Relaxed structures from a DFT study of TaCl5 adsorbed on bare RuAl(110)

They can include metastable forms and reference structures, such as a clean host or a free molecule. Learned potentials proposed many of the starting structures, and made any amorphous part.

A slab (Al32Cl5Ru32Ta), relaxed in r2SCAN+rVV10 with the first 32 atoms held:
70
Lattice="11.9071 0 0 -5.9535 8.4196 0 0 0 27" pbc="T T F"
Al 1.488 0 5
Al 4.465 0 5
Al 7.442 0 5
Al 10.419 0 5
Ru 0 2.105 5
Ru 2.977 2.105 5
Ru 5.954 2.105 5
Ru 8.93 2.105 5
Al -1.488 4.21 5
Al 1.488 4.21 5
Al 4.465 4.21 5
Al 7.442 4.21 5
Ru -2.977 6.315 5
Ru 0 6.315 5
Ru 2.977 6.315 5
Ru 5.954 6.315 5
Ru 0 0 7.105
Ru 2.977 0 7.105
Ru 5.954 0 7.105
Ru 8.93 0 7.105
Al -1.488 2.105 7.105
Al 1.488 2.105 7.105
Al 4.465 2.105 7.105
Al 7.442 2.105 7.105
Ru -2.977 4.21 7.105
Ru 0 4.21 7.105
Ru 2.977 4.21 7.105
Ru 5.954 4.21 7.105
Al -4.465 6.315 7.105
Al -1.488 6.315 7.105
Al 1.488 6.315 7.105
Al 4.465 6.315 7.105
Al 7.432 0.006 9.189
Ru -0.006 2.105 9.193
Ru 2.983 2.099 9.191
Ru 5.945 2.108 9.199
Ru 8.938 2.115 9.205
Al -1.49 4.206 9.229
Al 1.507 4.207 9.173
Al 4.45 4.215 9.226
Al 7.453 4.204 9.198
Ru -2.974 6.3 9.201
Ru -0.005 6.305 9.191
Ru 2.979 6.315 9.177
Ru 5.949 6.308 9.184
Al -4.457 8.408 9.19
Al -1.488 8.413 9.225
Al 4.462 8.41 9.175
Al 1.482 1.998 11.222
Al -1.476 6.273 11.239
Al 1.46 6.422 11.226
Al -1.479 2.09 11.259
Al 7.439 2.084 11.257
Al 4.433 2.274 11.286
Ru 2.84 4.25 11.341
Ru 5.999 4.255 11.268
Al 4.427 6.269 11.289
Al -4.435 6.362 11.261
Ru -2.944 8.404 11.345
Ru 2.99 8.414 11.266
Ru 5.925 8.369 11.264
Ru 5.918 0.021 11.358
Ru 0.053 4.21 11.422
Ru -2.964 4.207 11.533
Cl 4.44 0.8 13.186
Cl 1.425 3.926 13.508
Ta -1.259 4.12 13.533
Cl 8.265 4.208 13.884
Cl -1.147 2.018 14.492
Cl -0.951 6.056 14.735

A slab (Al32Cl5Ru32Ta), relaxed in r2SCAN+rVV10 with the first 32 atoms held:
70
Lattice="11.9071 0 0 -5.9535 8.4196 0 0 0 27" pbc="T T F"
Al 1.488 0 5
Al 4.465 0 5
Al 7.442 0 5
Al 10.419 0 5
Ru 0 2.105 5
Ru 2.977 2.105 5
Ru 5.954 2.105 5
Ru 8.93 2.105 5
Al -1.488 4.21 5
Al 1.488 4.21 5
Al 4.465 4.21 5
Al 7.442 4.21 5
Ru -2.977 6.315 5
Ru 0 6.315 5
Ru 2.977 6.315 5
Ru 5.954 6.315 5
Ru 0 0 7.105
Ru 2.977 0 7.105
Ru 5.954 0 7.105
Ru 8.93 0 7.105
Al -1.488 2.105 7.105
Al 1.488 2.105 7.105
Al 4.465 2.105 7.105
Al 7.442 2.105 7.105
Ru -2.977 4.21 7.105
Ru 0 4.21 7.105
Ru 2.977 4.21 7.105
Ru 5.954 4.21 7.105
Al -4.465 6.315 7.105
Al -1.488 6.315 7.105
Al 1.488 6.315 7.105
Al 4.465 6.315 7.105
Al 1.488 0.007 9.225
Al 4.457 0.013 9.19
Al 7.446 0.009 9.177
Ru 0.005 2.114 9.191
Ru 2.973 2.121 9.201
Ru 5.957 2.112 9.184
Ru 8.928 2.105 9.177
Al -1.508 4.212 9.173
Al 1.489 4.215 9.229
Al 4.455 4.216 9.198
Al 7.457 4.204 9.225
Ru -2.983 6.32 9.19
Ru 0.005 6.316 9.193
Ru 2.969 6.305 9.205
Ru 5.963 6.312 9.198
Al 4.475 8.414 9.189
Al 10.447 1.998 11.226
Al 1.475 2.148 11.239
Al -1.483 6.423 11.223
Ru 2.943 0.017 11.346
Ru 8.92 0.005 11.267
Ru 5.98 0.053 11.265
Al 4.433 2.06 11.261
Al 7.482 2.149 11.288
Ru -2.841 4.17 11.342
Ru 5.909 4.162 11.268
Al 7.474 6.144 11.284
Al 1.478 6.333 11.259
Al 4.469 6.334 11.257
Ru -0.053 4.21 11.421
Ru -5.917 8.399 11.358
Ru 2.963 4.214 11.533
Cl -4.439 7.615 13.184
Ta 1.254 4.302 13.532
Cl -1.44 4.501 13.502
Cl 3.635 4.21 13.886
Cl 1.136 6.401 14.495
Cl 0.935 2.369 14.736

A slab (Al32Cl5Ru32Ta), relaxed in r2SCAN+rVV10 with the first 32 atoms held:
70
Lattice="11.9071 0 0 -5.9535 8.4196 0 0 0 27" pbc="T T F"
Al 1.488 0 5
Al 4.465 0 5
Al 7.442 0 5
Al 10.419 0 5
Ru 0 2.105 5
Ru 2.977 2.105 5
Ru 5.954 2.105 5
Ru 8.93 2.105 5
Al -1.488 4.21 5
Al 1.488 4.21 5
Al 4.465 4.21 5
Al 7.442 4.21 5
Ru -2.977 6.315 5
Ru 0 6.315 5
Ru 2.977 6.315 5
Ru 5.954 6.315 5
Ru 0 0 7.105
Ru 2.977 0 7.105
Ru 5.954 0 7.105
Ru 8.93 0 7.105
Al -1.488 2.105 7.105
Al 1.488 2.105 7.105
Al 4.465 2.105 7.105
Al 7.442 2.105 7.105
Ru -2.977 4.21 7.105
Ru 0 4.21 7.105
Ru 2.977 4.21 7.105
Ru 5.954 4.21 7.105
Al -4.465 6.315 7.105
Al -1.488 6.315 7.105
Al 1.488 6.315 7.105
Al 4.465 6.315 7.105
Al 10.429 0.007 9.189
Ru 0.008 2.111 9.197
Ru 2.97 2.098 9.192
Ru 5.959 2.102 9.193
Ru 8.924 2.116 9.201
Al -1.499 4.206 9.197
Al 1.506 4.215 9.226
Al 4.446 4.207 9.173
Al 7.441 4.205 9.229
Ru -2.983 6.298 9.202
Ru 0.005 6.307 9.183
Ru 2.975 6.317 9.177
Ru 5.957 6.307 9.192
Al -4.466 8.413 9.225
Al -1.496 8.406 9.191
Al 1.492 8.41 9.175
Al 4.474 1.995 11.226
Al 7.425 6.274 11.241
Al 4.492 6.422 11.231
Al 7.433 2.091 11.253
Al 10.42 2.082 11.256
Al 1.519 2.272 11.286
Ru 3.113 4.249 11.341
Ru -0.048 4.254 11.269
Al 1.532 6.264 11.286
Al -1.519 6.359 11.256
Ru 0.033 8.363 11.268
Ru 2.962 8.415 11.264
Ru 0.035 0.024 11.352
Ru 5.902 4.211 11.423
Ru -3.008 8.4 11.353
Ru 8.918 4.208 11.53
Cl 1.52 0.795 13.187
Cl 4.514 3.892 13.502
Ta 7.21 4.11 13.531
Cl -2.314 4.2 13.879
Cl 7.098 2.01 14.491
Cl 6.888 6.04 14.738

A slab (Al32Cl5Ru32Ta), relaxed in r2SCAN+rVV10 with the first 32 atoms held:
70
Lattice="11.9071 0 0 -5.9535 8.4196 0 0 0 27" pbc="T T F"
Al 1.488 0 5
Al 4.465 0 5
Al 7.442 0 5
Al 10.419 0 5
Ru 0 2.105 5
Ru 2.977 2.105 5
Ru 5.954 2.105 5
Ru 8.93 2.105 5
Al -1.488 4.21 5
Al 1.488 4.21 5
Al 4.465 4.21 5
Al 7.442 4.21 5
Ru -2.977 6.315 5
Ru 0 6.315 5
Ru 2.977 6.315 5
Ru 5.954 6.315 5
Ru 0 0 7.105
Ru 2.977 0 7.105
Ru 5.954 0 7.105
Ru 8.93 0 7.105
Al -1.488 2.105 7.105
Al 1.488 2.105 7.105
Al 4.465 2.105 7.105
Al 7.442 2.105 7.105
Ru -2.977 4.21 7.105
Ru 0 4.21 7.105
Ru 2.977 4.21 7.105
Ru 5.954 4.21 7.105
Al -4.465 6.315 7.105
Al -1.488 6.315 7.105
Al 1.488 6.315 7.105
Al 4.465 6.315 7.105
Al 10.418 0.006 9.185
Ru 0 2.107 9.186
Ru 2.972 2.101 9.175
Ru 5.964 2.095 9.197
Ru 8.924 2.093 9.198
Al -1.492 4.211 9.193
Al 1.501 4.206 9.167
Al 4.463 4.205 9.228
Al 7.435 4.213 9.165
Ru -2.979 6.315 9.186
Ru 0.011 6.323 9.204
Ru 2.972 6.325 9.21
Ru 5.951 6.313 9.189
Al -4.465 8.418 9.232
Al -1.488 8.412 9.184
Al 1.488 8.418 9.234
Al 4.463 2.123 11.194
Al 4.464 6.336 11.218
Ru 11.828 0.056 11.28
Al 1.533 2.027 11.29
Al 7.43 2.088 11.259
Al -1.522 2.221 11.255
Ru 0.083 4.162 11.263
Ru 8.836 4.251 11.271
Al -1.464 6.207 11.254
Al 1.491 6.335 11.279
Al -4.49 6.417 11.282
Ru -2.894 8.397 11.287
Ru 2.943 4.163 11.357
Ru 5.989 4.209 11.362
Ru 8.957 0.025 11.496
Ru -0.033 8.416 11.488
Cl 4.451 4.898 13.162
Ta 7.426 0.018 13.565
Cl 4.955 0.044 13.749
Cl 3.934 8.409 13.757
Cl 7.436 2.078 14.624
Cl 1.442 6.383 14.622

A slab (Al32Cl5Ru32Ta), relaxed in rev-vdW-DF2 with the first 32 atoms held:
70
Lattice="11.9714 0 0 -5.9857 8.465 0 0 0 27.1458" pbc="T T F"
Al 1.496 0 5.027
Al 4.489 0 5.027
Al 7.482 0 5.027
Al 10.475 0 5.027
Ru 0 2.116 5.027
Ru 2.993 2.116 5.027
Ru 5.986 2.116 5.027
Ru 8.978 2.116 5.027
Al -1.496 4.233 5.027
Al 1.496 4.233 5.027
Al 4.489 4.233 5.027
Al 7.482 4.233 5.027
Ru -2.993 6.349 5.027
Ru 0 6.349 5.027
Ru 2.993 6.349 5.027
Ru 5.986 6.349 5.027
Ru 0 0 7.143
Ru 2.993 0 7.143
Ru 5.986 0 7.143
Ru 8.978 0 7.143
Al -1.496 2.116 7.143
Al 1.496 2.116 7.143
Al 4.489 2.116 7.143
Al 7.482 2.116 7.143
Ru -2.993 4.233 7.143
Ru 0 4.233 7.143
Ru 2.993 4.233 7.143
Ru 5.986 4.233 7.143
Al -4.489 6.349 7.143
Al -1.496 6.349 7.143
Al 1.496 6.349 7.143
Al 4.489 6.349 7.143
Al 4.488 0.015 9.221
Al -1.496 4.218 9.221
Ru -2.977 6.348 9.214
Ru -0.016 6.349 9.214
Ru 2.951 6.349 9.197
Ru 6.027 6.349 9.197
Al 1.494 0.008 9.268
Al 7.486 0.008 9.268
Al 10.474 0 9.282
Ru 0 2.097 9.262
Ru 2.993 2.136 9.261
Ru 5.986 2.135 9.263
Ru 8.979 2.098 9.262
Al 1.499 4.224 9.268
Al 4.49 4.233 9.282
Al 7.479 4.224 9.268
Al 4.489 6.349 11.055
Ru 3.044 0.024 11.318
Ru 5.935 0.024 11.317
Ru -2.942 4.209 11.317
Ru -0.05 4.209 11.318
Al -4.398 6.348 11.295
Al 1.405 6.349 11.296
Al 10.475 2.02 11.364
Al 1.497 2.116 11.37
Al 7.482 2.116 11.371
Al 4.489 2.213 11.364
Al -1.496 6.348 11.359
Ru 2.955 4.316 11.497
Ru 6.023 4.316 11.497
Ru 2.955 8.382 11.497
Ru 6.023 8.382 11.496
Ta 4.489 6.349 13.69
Cl 2.792 4.621 13.889
Cl 6.186 4.62 13.889
Cl 2.793 8.078 13.89
Cl 6.187 8.077 13.889
Cl 4.49 6.349 16.062

A slab (Al32Cl5Ru32Ta), relaxed in vdW-DF2 with the first 32 atoms held:
70
Lattice="12.2309 0 0 -6.1155 8.6486 0 0 0 27.7344" pbc="T T F"
Al 1.528 0 5.136
Al 4.586 0 5.136
Al 7.644 0 5.136
Al 10.702 0 5.136
Ru 0 2.162 5.136
Ru 3.058 2.162 5.136
Ru 6.116 2.162 5.136
Ru 9.173 2.162 5.136
Al -1.529 4.324 5.136
Al 1.529 4.324 5.136
Al 4.586 4.324 5.136
Al 7.644 4.324 5.136
Ru -3.058 6.487 5.136
Ru 0 6.487 5.136
Ru 3.058 6.487 5.136
Ru 6.116 6.487 5.136
Ru 0 0 7.298
Ru 3.058 0 7.298
Ru 6.116 0 7.298
Ru 9.173 0 7.298
Al -1.528 2.162 7.298
Al 1.529 2.162 7.298
Al 4.586 2.162 7.298
Al 7.644 2.162 7.298
Ru -3.058 4.324 7.298
Ru 0 4.324 7.298
Ru 3.058 4.324 7.298
Ru 6.116 4.324 7.298
Al -4.586 6.487 7.298
Al -1.528 6.487 7.298
Al 1.529 6.487 7.298
Al 4.586 6.487 7.298
Al 4.585 0.017 9.418
Al -1.528 4.308 9.418
Ru -3.04 6.486 9.406
Ru -0.018 6.487 9.406
Ru 3.027 6.487 9.407
Ru 6.146 6.487 9.407
Al 1.525 0.006 9.464
Al 7.65 0.006 9.464
Ru 0 2.138 9.456
Ru 9.174 2.139 9.456
Ru 3.058 2.187 9.455
Ru 6.115 2.186 9.456
Al 1.533 4.318 9.465
Al 4.587 4.329 9.494
Al 7.639 4.318 9.464
Al 4.586 8.644 9.494
Al 4.586 6.487 11.342
Al -4.488 6.486 11.515
Al 1.43 6.487 11.516
Ru 3.108 0.024 11.56
Ru 6.066 0.024 11.559
Al 10.702 2.067 11.598
Al 1.529 2.162 11.6
Al 7.645 2.162 11.601
Al 4.586 2.258 11.597
Ru -3.008 4.301 11.559
Ru -0.049 4.301 11.56
Al -1.529 6.486 11.597
Ru 3.01 4.395 11.744
Ru 6.163 4.395 11.744
Ru 3.01 8.578 11.744
Ru 6.163 8.578 11.743
Ta 4.586 6.487 14.089
Cl 2.855 4.722 14.252
Cl 6.318 4.721 14.252
Cl 2.856 8.253 14.253
Cl 6.319 8.252 14.252
Cl 4.588 6.487 16.5

A slab (Al32Cl5Ru32Ta), relaxed in rev-vdW-DF2 with the first 32 atoms held:
70
Lattice="11.9714 0 0 -5.9857 8.465 0 0 0 27.1458" pbc="T T F"
Al 1.496 0 5.027
Al 4.489 0 5.027
Al 7.482 0 5.027
Al 10.475 0 5.027
Ru 0 2.116 5.027
Ru 2.993 2.116 5.027
Ru 5.986 2.116 5.027
Ru 8.978 2.116 5.027
Al -1.496 4.233 5.027
Al 1.496 4.233 5.027
Al 4.489 4.233 5.027
Al 7.482 4.233 5.027
Ru -2.993 6.349 5.027
Ru 0 6.349 5.027
Ru 2.993 6.349 5.027
Ru 5.986 6.349 5.027
Ru 0 0 7.143
Ru 2.993 0 7.143
Ru 5.986 0 7.143
Ru 8.978 0 7.143
Al -1.496 2.116 7.143
Al 1.496 2.116 7.143
Al 4.489 2.116 7.143
Al 7.482 2.116 7.143
Ru -2.993 4.233 7.143
Ru 0 4.233 7.143
Ru 2.993 4.233 7.143
Ru 5.986 4.233 7.143
Al -4.489 6.349 7.143
Al -1.496 6.349 7.143
Al 1.496 6.349 7.143
Al 4.489 6.349 7.143
Al 10.486 0.004 9.229
Ru 2.979 2.106 9.247
Ru 5.992 2.112 9.222
Ru 8.98 2.113 9.233
Al -1.496 4.232 9.237
Al 1.506 4.236 9.211
Al 7.468 4.227 9.214
Ru 0 6.349 9.233
Ru 2.994 6.346 9.233
Al -1.504 8.459 9.226
Ru 0.006 2.105 9.25
Al 4.492 4.226 9.272
Ru -3.004 6.357 9.254
Ru 5.992 6.359 9.259
Al -4.489 8.463 9.288
Al 1.495 8.462 9.264
Ru 9.042 0.042 11.309
Al 1.512 2.11 11.348
Al 4.49 2.126 11.27
Al -1.475 2.22 11.34
Ru 8.899 4.192 11.306
Ru 0.082 4.262 11.307
Al -1.515 6.244 11.337
Al 4.493 6.373 11.291
Ru -0.066 8.44 11.314
Al 7.446 2.046 11.379
Ru 2.966 4.236 11.395
Ru 6.015 4.177 11.403
Al -4.497 6.361 11.36
Al 1.515 6.43 11.366
Ru -2.959 8.457 11.538
Ru 11.949 0.023 11.552
Cl 4.511 4.89 13.24
Ta 1.523 0.015 13.633
Cl 3.999 0.024 13.809
Cl 11.035 0.005 13.834
Cl 1.534 2.093 14.672
Cl -4.436 6.413 14.688

A slab (Al32Cl5Ru32Ta), relaxed in vdW-DF2 with the first 32 atoms held:
70
Lattice="12.2309 0 0 -6.1155 8.6486 0 0 0 27.7344" pbc="T T F"
Al 1.528 0 5.136
Al 4.586 0 5.136
Al 7.644 0 5.136
Al 10.702 0 5.136
Ru 0 2.162 5.136
Ru 3.058 2.162 5.136
Ru 6.116 2.162 5.136
Ru 9.173 2.162 5.136
Al -1.529 4.324 5.136
Al 1.529 4.324 5.136
Al 4.586 4.324 5.136
Al 7.644 4.324 5.136
Ru -3.058 6.487 5.136
Ru 0 6.487 5.136
Ru 3.058 6.487 5.136
Ru 6.116 6.487 5.136
Ru 0 0 7.298
Ru 3.058 0 7.298
Ru 6.116 0 7.298
Ru 9.173 0 7.298
Al -1.528 2.162 7.298
Al 1.529 2.162 7.298
Al 4.586 2.162 7.298
Al 7.644 2.162 7.298
Ru -3.058 4.324 7.298
Ru 0 4.324 7.298
Ru 3.058 4.324 7.298
Ru 6.116 4.324 7.298
Al -4.586 6.487 7.298
Al -1.528 6.487 7.298
Al 1.529 6.487 7.298
Al 4.586 6.487 7.298
Al 10.709 0.008 9.428
Ru 0.004 2.144 9.45
Ru 3.047 2.144 9.444
Ru 6.123 2.16 9.414
Ru 9.174 2.162 9.424
Al -1.529 4.325 9.432
Al 1.542 4.324 9.412
Al 7.626 4.322 9.415
Ru 0.001 6.485 9.423
Ru 3.065 6.48 9.438
Al -1.531 8.642 9.422
Al 4.593 4.317 9.473
Ru -3.069 6.503 9.454
Ru 6.116 6.506 9.473
Al -4.586 8.647 9.502
Al 1.527 8.643 9.456
Ru 9.227 0.054 11.548
Al 4.599 2.171 11.501
Ru 9.096 4.292 11.549
Al 4.588 6.55 11.547
Al 1.553 2.15 11.573
Al 7.6 2.098 11.616
Al -1.519 2.274 11.574
Ru 0.076 4.347 11.552
Ru 3.03 4.304 11.627
Ru 6.152 4.262 11.646
Al -1.539 6.371 11.568
Al -4.593 6.518 11.591
Al 1.545 6.563 11.599
Ru -0.062 8.62 11.553
Ru -3.018 8.639 11.828
Ru -0.005 0.046 11.852
Cl 4.594 5.152 13.561
Ta 1.591 0.04 13.997
Cl 4.123 0.008 14.205
Cl 11.328 0.09 14.257
Cl 1.655 2.146 15.074
Cl -4.521 6.607 15.11
